Relaxed structures: PbB2SnO6

A uniaxial stress strained PbB2SnO6 along [0001]. Positive strain is tensile. Indices refer to the conventional cell of the ordered crystal (R-3). The atoms and the rest of the lattice relaxed, so that the only stress is the imposed one.

PbB2SnO6 (R-3), relaxed in optPBE-vdW (VASP):
{"group": "R-3", "cell": {"a": 5.04, "c": 17.097}, "sites": [["B", "6c", 0, 0, 0.2349], ["O", "18f", 0.0372, 0.619, 0.9047], ["Pb", "3a", 0, 0, 0], ["Sn", "3b", 0, 0, 0.5]]}

PbB2SnO6 (R-3), relaxed in LAK (VASP):
{"group": "R-3", "cell": {"a": 5.019, "c": 17.067}, "sites": [["B", "6c", 0, 0, 0.2348], ["O", "18f", 0.0358, 0.4221, 0.9042], ["Pb", "3a", 0, 0, 0], ["Sn", "3b", 0, 0, 0.5]]}

PbB2SnO6 (R-3), +1% uniaxial strain along [0001], relaxed in r2SCAN (our DFT code):
{"group": "R-3", "cell": {"a": 4.967, "c": 17.102}, "sites": [["B", "6c", 0, 0, 0.2344], ["O", "18f", 0.0354, 0.4173, 0.904], ["Pb", "3a", 0, 0, 0], ["Sn", "3b", 0, 0, 0.5]]}

PbB2SnO6 (R-3), +1% uniaxial strain along [0001], relaxed in PBEsol (our DFT code):
{"group": "R-3", "cell": {"a": 4.966, "c": 17.067}, "sites": [["B", "6c", 0, 0, 0.2343], ["O", "18f", 0.036, 0.4138, 0.9042], ["Pb", "3a", 0, 0, 0], ["Sn", "3b", 0, 0, 0.5]]}

PbB2SnO6 (R-3), +1% uniaxial strain along [0001], relaxed in optPBE-vdW (VASP):
{"group": "R-3", "cell": {"a": 5.027, "c": 17.269}, "sites": [["B", "6c", 0, 0, 0.2346], ["O", "18f", 0.037, 0.6205, 0.9044], ["Pb", "3a", 0, 0, 0], ["Sn", "3b", 0, 0, 0.5]]}

PbB2SnO6 (R-3), +1% uniaxial strain along [0001], relaxed in LAK (VASP):
{"group": "R-3", "cell": {"a": 5.007, "c": 17.239}, "sites": [["B", "6c", 0, 0, 0.2344], ["O", "18f", 0.0357, 0.6152, 0.9038], ["Pb", "3a", 0, 0, 0], ["Sn", "3b", 0, 0, 0.5]]}

PbB2SnO6 (R-3), +2% uniaxial strain along [0001], relaxed in r2SCAN (our DFT code):
{"group": "R-3", "cell": {"a": 4.955, "c": 17.272}, "sites": [["B", "6c", 0, 0, 0.234], ["O", "18f", 0.0353, 0.4156, 0.9036], ["Pb", "3a", 0, 0, 0], ["Sn", "3b", 0, 0, 0.5]]}

PbB2SnO6 (R-3), +2% uniaxial strain along [0001], relaxed in PBEsol (our DFT code):
{"group": "R-3", "cell": {"a": 4.953, "c": 17.236}, "sites": [["B", "6c", 0, 0, 0.234], ["O", "18f", 0.0358, 0.4121, 0.9039], ["Pb", "3a", 0, 0, 0], ["Sn", "3b", 0, 0, 0.5]]}

PbB2SnO6 (R-3), +2% uniaxial strain along [0001], relaxed in optPBE-vdW (VASP):
{"group": "R-3", "cell": {"a": 5.015, "c": 17.44}, "sites": [["B", "6c", 0, 0, 0.2342], ["O", "18f", 0.0369, 0.622, 0.904], ["Pb", "3a", 0, 0, 0], ["Sn", "3b", 0, 0, 0.5]]}

PbB2SnO6 (R-3), +2% uniaxial strain along [0001], relaxed in LAK (VASP):
{"group": "R-3", "cell": {"a": 4.995, "c": 17.409}, "sites": [["B", "6c", 0, 0, 0.2341], ["O", "18f", 0.0355, 0.6168, 0.9035], ["Pb", "3a", 0, 0, 0], ["Sn", "3b", 0, 0, 0.5]]}

PbB2SnO6 (R-3), +3% uniaxial strain along [0001], relaxed in r2SCAN (our DFT code):
{"group": "R-3", "cell": {"a": 4.942, "c": 17.441}, "sites": [["B", "6c", 0, 0, 0.2337], ["O", "18f", 0.0352, 0.6213, 0.9032], ["Pb", "3a", 0, 0, 0], ["Sn", "3b", 0, 0, 0.5]]}

PbB2SnO6 (R-3), +3% uniaxial strain along [0001], relaxed in PBEsol (our DFT code):
{"group": "R-3", "cell": {"a": 4.941, "c": 17.405}, "sites": [["B", "6c", 0, 0, 0.2337], ["O", "18f", 0.0357, 0.4105, 0.9035], ["Pb", "3a", 0, 0, 0], ["Sn", "3b", 0, 0, 0.5]]}

PbB2SnO6 (R-3), +3% uniaxial strain along [0001], relaxed in optPBE-vdW (VASP):
{"group": "R-3", "cell": {"a": 5.003, "c": 17.611}, "sites": [["B", "6c", 0, 0, 0.2339], ["O", "18f", 0.0367, 0.6234, 0.9036], ["Pb", "3a", 0, 0, 0], ["Sn", "3b", 0, 0, 0.5]]}

PbB2SnO6 (R-3), +3% uniaxial strain along [0001], relaxed in LAK (VASP):
{"group": "R-3", "cell": {"a": 4.983, "c": 17.58}, "sites": [["B", "6c", 0, 0, 0.2337], ["O", "18f", 0.0354, 0.6183, 0.9031], ["Pb", "3a", 0, 0, 0], ["Sn", "3b", 0, 0, 0.5]]}

PbB2SnO6 (R-3), +3% uniaxial strain along [0001], other dimensions held, relaxed in r2SCAN (our DFT code):
{"group": "R-3", "cell": {"a": 4.98, "c": 17.441}, "sites": [["B", "6c", 0, 0, 0.2335], ["O", "18f", 0.0358, 0.417, 0.9031], ["Pb", "3a", 0, 0, 0], ["Sn", "3b", 0, 0, 0.5]]}

PbB2SnO6 (R-3), +3% uniaxial strain along [0001], other dimensions held, relaxed in PBEsol (our DFT code):
{"group": "R-3", "cell": {"a": 4.979, "c": 17.405}, "sites": [["B", "6c", 0, 0, 0.2335], ["O", "18f", 0.0363, 0.6229, 0.9034], ["Pb", "3a", 0, 0, 0], ["Sn", "3b", 0, 0, 0.5]]}

PbB2SnO6 (R-3), +3% uniaxial strain along [0001], other dimensions held, relaxed in optPBE-vdW (VASP):
{"group": "R-3", "cell": {"a": 5.04, "c": 17.611}, "sites": [["B", "6c", 0, 0, 0.2337], ["O", "18f", 0.0374, 0.4161, 0.9035], ["Pb", "3a", 0, 0, 0], ["Sn", "3b", 0, 0, 0.5]]}

PbB2SnO6 (R-3), +3% uniaxial strain along [0001], other dimensions held, relaxed in LAK (VASP):
{"group": "R-3", "cell": {"a": 5.019, "c": 17.58}, "sites": [["B", "6c", 0, 0, 0.2335], ["O", "18f", 0.036, 0.4201, 0.903], ["Pb", "3a", 0, 0, 0], ["Sn", "3b", 0, 0, 0.5]]}
